Relaxed surfaces of Ti2ZnN (Cmcm)

Miller indices refer to the conventional cell with roughly a = 3.0 Å, b = 16.2 Å, c = 4.2 Å. A slab's termination, or an adsorbate's site, needn't be the most stable one. Unless it was free, the lattice is the bulk crystal's, which may come from another functional.

A (010) slab with F added as an adsorbate (FN16Ti32Zn16), relaxed in RPBE with the first 32 atoms held:
65
Lattice="6.0542 4.2073 0 -6.0542 4.2073 0 0 0 29.8443" pbc="T T F"
Zn 0 1.052 6.082
Zn -3.027 5.259 6.082
Zn 0 5.259 6.082
Zn 3.027 5.259 6.082
Ti -4.541 3.155 7.297
Ti -1.514 3.155 7.297
Ti 1.514 3.155 7.297
Ti 4.541 3.155 7.297
N -3.027 3.155 8.713
N 0 3.155 8.713
N 3.027 3.155 8.713
N 0 7.363 8.713
Ti 0 1.052 8.926
Ti -3.027 5.259 8.926
Ti 0 5.259 8.926
Ti 3.027 5.259 8.926
Ti -4.541 3.155 10.172
Ti -1.514 3.155 10.172
Ti 1.514 3.155 10.172
Ti 4.541 3.155 10.172
N -1.514 1.052 10.385
N 1.514 1.052 10.385
N -1.514 5.259 10.385
N 1.514 5.259 10.385
Ti 0 1.052 11.803
Ti -3.027 5.259 11.803
Ti 0 5.259 11.803
Ti 3.027 5.259 11.803
Zn -4.541 3.155 12.996
Zn -1.514 3.155 12.996
Zn 1.514 3.155 12.996
Zn 4.541 3.155 12.996
Zn -4.534 5.259 14.348
Zn -1.518 5.259 14.346
Zn 1.522 5.259 14.346
Zn 4.538 5.259 14.348
Ti -3.025 3.156 15.54
Ti 0.002 3.157 15.533
Ti 3.029 3.155 15.54
Ti 0.002 7.361 15.534
N -4.54 3.155 16.96
N -1.51 3.157 16.96
N 1.515 3.157 16.96
N -1.51 7.362 16.96
Ti -1.511 1.052 17.177
Ti -4.538 5.259 17.176
Ti -1.514 5.259 17.175
Ti 1.519 5.26 17.175
Ti -3.025 3.156 18.413
Ti 0.003 3.161 18.4
Ti 3.03 3.156 18.413
Ti 0.002 7.358 18.401
N 0.003 1.052 18.649
N -3.023 5.259 18.607
N 3.029 5.259 18.607
N 0.003 5.259 18.65
Ti -4.531 5.261 20.06
Ti -1.562 5.259 20.065
Ti 1.568 5.259 20.064
Ti 4.537 5.261 20.06
Zn -3.026 3.156 21.245
Zn 3.033 3.156 21.245
Zn 0.005 3.47 21.376
Zn 0.004 7.051 21.375
F 0.004 1.055 21.569

A (010) slab with F added as an adsorbate (FN16Ti32Zn16), relaxed in RPBE with the first 32 atoms held:
65
Lattice="6.0542 4.2073 0 -6.0542 4.2073 0 0 0 29.8443" pbc="T T F"
Zn 0 1.052 6.082
Zn -3.027 5.259 6.082
Zn 0 5.259 6.082
Zn 3.027 5.259 6.082
Ti -4.541 3.155 7.297
Ti -1.514 3.155 7.297
Ti 1.514 3.155 7.297
Ti 4.541 3.155 7.297
N -3.027 3.155 8.713
N 0 3.155 8.713
N 3.027 3.155 8.713
N 0 7.363 8.713
Ti 0 1.052 8.926
Ti -3.027 5.259 8.926
Ti 0 5.259 8.926
Ti 3.027 5.259 8.926
Ti -4.541 3.155 10.172
Ti -1.514 3.155 10.172
Ti 1.514 3.155 10.172
Ti 4.541 3.155 10.172
N -1.514 1.052 10.385
N 1.514 1.052 10.385
N -1.514 5.259 10.385
N 1.514 5.259 10.385
Ti 0 1.052 11.803
Ti -3.027 5.259 11.803
Ti 0 5.259 11.803
Ti 3.027 5.259 11.803
Zn -4.541 3.155 12.996
Zn -1.514 3.155 12.996
Zn 1.514 3.155 12.996
Zn 4.541 3.155 12.996
Zn -4.541 5.258 14.347
Zn -1.502 5.258 14.346
Zn 1.514 5.259 14.347
Zn 4.529 5.258 14.346
Ti 0.002 3.143 15.54
Ti 3.025 3.143 15.54
Ti -3.029 3.169 15.544
Ti 0.002 7.376 15.544
N 1.514 3.145 16.956
N -4.541 3.158 16.96
N -1.511 3.154 16.964
N 4.538 3.154 16.964
Ti -1.508 1.049 17.16
Ti -4.541 5.256 17.193
Ti -1.519 5.256 17.16
Ti 1.514 5.259 17.158
Ti 0.01 3.147 18.421
Ti 3.017 3.147 18.421
Ti -3.035 3.161 18.429
Ti 0.008 7.368 18.429
N 0.014 1.053 18.642
N -3.041 5.26 18.642
N -0.008 5.26 18.608
N 3.035 5.26 18.608
Ti -1.522 1.067 20.011
Ti 1.514 5.233 19.998
Ti -1.505 5.274 20.011
Ti -4.541 5.165 20.174
Zn -0.128 3.201 21.243
Zn 3.155 3.201 21.243
Zn -2.834 3.01 21.32
Zn -0.193 7.217 21.32
F -4.541 4.512 22.03
